Relaxed crystal structures

Mn2VGa (Fm-3m), relaxed in PBEsol:
{"group": "Fm-3m", "cell": {"a": 5.734}, "sites": [["V", "4b", 0.5, 0.5, 0.5], ["Mn", "8c", 0.25, 0.25, 0.25], ["Ga", "4a", 0, 0, 0]]}

Ti2Fe3Ga (P63/mmc), relaxed in r2SCAN:
{"group": "P6_3/mmc", "cell": {"a": 4.828, "c": 8.012}, "sites": [["Ti", "4f", "1/3", "2/3", 0.0652], ["Fe", "6h", 0.8282, 0.6564, 0.25], ["Ga", "2a", 0, 0, 0]]}

VMnFeGa (F-43m), relaxed in r2SCAN:
{"group": "F-43m", "cell": {"a": 5.971}, "sites": [["V", "4b", 0.5, 0.5, 0.5], ["Mn", "4c", 0.25, 0.25, 0.25], ["Fe", "4d", 0.75, 0.75, 0.75], ["Ga", "4a", 0, 0, 0]]}

NbV2Mn4Ga (I4/mmm), relaxed in r2SCAN:
{"group": "I4/mmm", "cell": {"a": 6.073, "c": 6.035}, "sites": [["Nb", "2b", 0, 0, 0.5], ["V", "4c", 0, 0.5, 0], ["Mn", "8f", 0.25, 0.25, 0.25], ["Ga", "2a", 0, 0, 0]]}

V2CrMn4Ga (I4/mmm), relaxed in r2SCAN:
{"group": "I4/mmm", "cell": {"a": 6.006, "c": 6.137}, "sites": [["Cr", "2b", 0, 0, 0.5], ["V", "4c", 0, 0.5, 0], ["Mn", "8f", 0.25, 0.25, 0.25], ["Ga", "2a", 0, 0, 0]]}

V3Mn4Ga (P4/mmm), relaxed in r2SCAN:
{"group": "P4/mmm", "cell": {"a": 4.262, "c": 5.948}, "sites": [["Ga", "1a", 0, 0, 0], ["V", "1c", 0.5, 0.5, 0], ["V", "1b", 0, 0, 0.5], ["V", "1d", 0.5, 0.5, 0.5], ["Mn", "4i", 0, 0.5, 0.256]]}

TiV2Mn4Ga (I4/mmm), relaxed in r2SCAN:
{"group": "I4/mmm", "cell": {"a": 5.969, "c": 5.949}, "sites": [["Ti", "2b", 0, 0, 0.5], ["V", "4c", 0, 0.5, 0], ["Mn", "8f", 0.25, 0.25, 0.25], ["Ga", "2a", 0, 0, 0]]}

V3Mn4Ga (Im-3m), relaxed in BEEF-vdW:
{"group": "Im-3m", "cell": {"a": 5.806}, "sites": [["V", "6b", 0, 0.5, 0.5], ["Mn", "8c", 0.25, 0.25, 0.25], ["Ga", "2a", 0, 0, 0]]}

V3Mn4Ga (R-3m), relaxed in r2SCAN:
{"group": "R-3m", "cell": {"a": 4.248, "c": 20.862}, "sites": [["Ga", "3a", 0, 0, 0], ["V", "3b", 0, 0, 0.5], ["V", "6c", 0, 0, 0.2534], ["Mn", "6c", 0, 0, 0.1268], ["Mn", "6c", 0, 0, 0.378]]}

V3Mn4Ga (R3), relaxed in r2SCAN:
{"group": "R3", "cell": {"a": 6.759, "c": 8.327}, "sites": [["Ga", "3a", 0, 0, 0], ["Mn", "3a", 0, 0, 0.5076], ["V", "9b", 0.0111, 0.7492, 0.258], ["Mn", "9b", 0.3422, 0.9214, 0.4213]]}
